Relaxed surfaces of MnO2 (Pbcn)

Miller indices refer to the conventional cell with roughly a = 4.4 Å, b = 5.3 Å, c = 4.8 Å. A slab's termination, or an adsorbate's site, needn't be the most stable one. Unless it was free, the lattice is the bulk crystal's, which may come from another functional.

A (110) slab (16 Mn and 32 O atoms), relaxed in r2SCAN+U:
48
Lattice="4.8105 0 0 0 6.8228 0 0 0 26.6009" pbc="T T F"
O 0.284 0.143 7.163
O 2.121 3.555 7.162
O 2.776 1.066 7.799
O 4.44 4.477 7.799
Mn 3.547 2.832 7.934
Mn 3.669 6.243 7.934
O 0.404 2.288 8.623
O 2.001 5.7 8.623
Mn 1.189 0.58 8.689
Mn 1.216 3.991 8.689
O 2.78 3.245 9.488
O 4.436 6.656 9.488
O 2.035 0.862 10.465
O 0.371 4.274 10.465
Mn 3.589 0.133 11.191
O 4.431 1.817 11.23
Mn 3.627 3.545 11.191
O 2.785 5.228 11.23
O 2.023 3.027 12.027
O 0.382 6.438 12.027
Mn 1.208 1.305 12.086
Mn 1.197 4.716 12.086
O 2.781 0.565 12.802
O 4.435 3.976 12.802
O 0.375 1.597 13.799
O 2.03 5.008 13.799
Mn 3.614 0.858 14.515
Mn 3.602 4.269 14.515
O 2.787 2.547 14.574
O 4.429 5.958 14.574
O 2.026 0.345 15.371
Mn 1.184 2.029 15.41
O 0.38 3.757 15.371
Mn 1.222 5.44 15.41
O 4.44 1.3 16.136
O 2.776 4.711 16.136
O 2.031 2.329 17.113
O 0.374 5.74 17.113
Mn 3.594 1.582 17.912
Mn 3.622 4.994 17.912
O 4.406 3.285 17.978
O 2.81 6.697 17.978
Mn 1.264 2.742 18.667
Mn 1.141 6.153 18.667
O 0.371 1.096 18.802
O 2.035 4.508 18.802
O 2.69 2.019 19.438
O 4.526 5.43 19.438

A (221) slab (28 Mn and 56 O atoms), relaxed in r2SCAN+U:
84
Lattice="6.8228 0 0 -2.6906 10.1825 0 0 0 26.171" pbc="T T F"
O 6.126 1.2 7.216
O 4.918 3.154 7.899
O 3.746 0.716 8.044
O 0.113 8.496 8.168
O 1.591 1.778 8.32
Mn 5.505 0.033 8.408
Mn -0.159 2.56 8.384
Mn -0.589 10.11 8.428
Mn 3.298 2.555 8.505
O 2.694 4.215 8.501
O -2.356 9.34 8.562
O 3.609 6.734 8.727
O 1.057 6.315 9.531
O 2.284 8.808 9.556
O 5.867 1.176 9.695
O 0.182 3.879 9.725
Mn 2.858 5.515 9.796
Mn 3.964 8.048 9.925
Mn 0.588 8.107 9.884
Mn -0.569 5.55 10.016
O -1.11 7.298 10.124
O 4.542 4.757 10.217
O -0.18 9.852 10.152
O 3.539 2.249 10.283
O 3.238 6.826 11.143
O 1.094 1.771 11.229
O 2.308 4.294 11.224
O 4.255 9.442 11.34
Mn 2.81 0.989 11.496
Mn 6.217 0.958 11.489
Mn 0.615 3.542 11.543
Mn 3.994 3.583 11.571
O 5.723 2.772 11.747
O -0.128 5.292 11.72
O 4.496 0.221 11.807
O 0.873 7.875 11.851
O 3.252 2.301 12.745
O -1.585 7.426 12.815
O -0.387 9.949 12.795
O 4.291 4.9 12.872
Mn 3.552 6.623 13.019
Mn 0.141 6.661 13.063
Mn 1.301 9.159 13.107
Mn -2.111 9.197 13.152
O -0.159 0.737 13.299
O 0.88 3.336 13.426
O 1.828 5.871 13.376
O 3.027 8.394 13.356
O 0.569 7.945 14.32
O 5.232 2.865 14.424
O -0.363 5.416 14.364
O 4.26 0.345 14.451
Mn 0.138 2.054 14.6
Mn 3.517 2.095 14.628
Mn 1.322 4.648 14.675
Mn 4.738 4.68 14.682
O 4.009 6.377 14.831
O 1.824 1.343 14.947
O 3.038 3.866 14.942
O -1.796 8.994 15.028
O 0.594 3.388 15.888
O 6.413 0.881 15.954
O 1.621 5.968 16.019
O 2.551 8.522 16.047
Mn 4.701 0.087 16.155
Mn 4.3 7.772 16.246
Mn 0.853 7.713 16.287
Mn 1.274 0.122 16.375
O 3.95 1.759 16.446
O 5.088 4.461 16.476
O -0.843 7.011 16.615
O 0.385 9.504 16.64
O -2.168 9.086 17.444
O 3.798 6.48 17.609
O 1.438 1.422 17.67
Mn 0.834 3.082 17.666
Mn 2.031 5.71 17.743
Mn 4.291 3.077 17.787
Mn -1.373 5.604 17.763
O 2.541 3.859 17.851
O 1.329 7.324 18.003
O 0.386 4.922 18.127
O 6.037 2.483 18.272
O 4.829 4.438 18.955

A (111) slab (16 Mn and 32 O atoms), relaxed in r2SCAN+U:
48
Lattice="6.442 0 0 2.8497 6.1991 0 0 0 24.84" pbc="T T F"
O 2.908 5.589 7.197
O 6.807 5.346 7.52
O 4.831 3.66 7.632
Mn 5.209 0.275 8.091
O 2.034 3.205 8.054
Mn 6.538 3.651 8.087
O 6.568 1.724 8.212
Mn 3.461 4.483 8.499
Mn 1.906 1.47 8.682
O 3.782 1.397 8.911
O 4.658 5.809 9.157
O 8.559 5.508 9.515
O 6.459 3.921 9.888
O 3.92 3.698 10.226
O 1.89 1.947 10.413
Mn 3.776 1.9 10.713
Mn 5.145 4.994 10.756
O 5.612 1.591 10.897
O 3.697 0.055 11.151
Mn 8.382 5.962 11.345
Mn 6.941 2.877 11.371
O 3.797 5.927 11.689
O 8.242 4.136 11.887
O 5.683 3.927 12.231
O 3.609 2.272 12.609
O 1.05 2.063 12.953
O 5.495 0.272 13.151
Mn 0.91 0.237 13.495
Mn 2.351 3.322 13.469
O 5.595 6.144 13.689
O 3.679 4.608 13.943
Mn 4.147 1.205 14.084
Mn 5.516 4.299 14.127
O 7.402 4.252 14.427
O 5.372 2.501 14.614
O 2.833 2.279 14.952
O 0.732 0.691 15.325
O 4.634 0.39 15.683
O 5.51 4.802 15.929
Mn 7.386 4.729 16.158
Mn 5.83 1.716 16.341
O 2.723 4.475 16.628
Mn 4.082 5.924 16.749
Mn 2.754 2.548 16.753
O 7.257 2.994 16.786
O 4.46 2.54 17.208
O 2.484 0.853 17.32
O 6.383 0.61 17.643

A (100) slab (12 Mn and 24 O atoms), relaxed in r2SCAN+U:
36
Lattice="4.8105 0 0 0 5.3097 0 0 0 26.993" pbc="T T F"
O 2.703 0.465 7.14
O 0.298 4.844 7.14
Mn 1.269 0.614 8.184
Mn 3.674 4.696 8.184
O 4.432 0.666 9.174
O 2.057 2.065 9.239
O 4.462 3.245 9.239
O 2.026 4.643 9.174
Mn 3.602 1.933 10.288
Mn 1.196 3.377 10.288
O 0.383 2.035 11.283
O 2.788 3.275 11.283
O 2.78 0.618 11.425
O 0.374 4.692 11.425
Mn 1.199 0.747 12.427
Mn 3.605 4.563 12.427
O 4.426 0.606 13.43
O 2.021 4.704 13.43
O 2.021 2.049 13.563
O 4.426 3.26 13.563
Mn 3.605 1.908 14.566
Mn 1.199 3.402 14.566
O 0.374 2.037 15.568
O 2.78 3.273 15.568
O 2.788 0.62 15.71
O 0.383 4.69 15.71
Mn 1.196 0.722 16.705
Mn 3.602 4.588 16.705
O 4.462 0.59 17.754
O 2.026 1.989 17.82
O 4.432 3.321 17.82
O 2.057 4.72 17.754
Mn 3.674 2.041 18.809
Mn 1.269 3.269 18.809
O 0.298 2.189 19.853
O 2.703 3.12 19.853
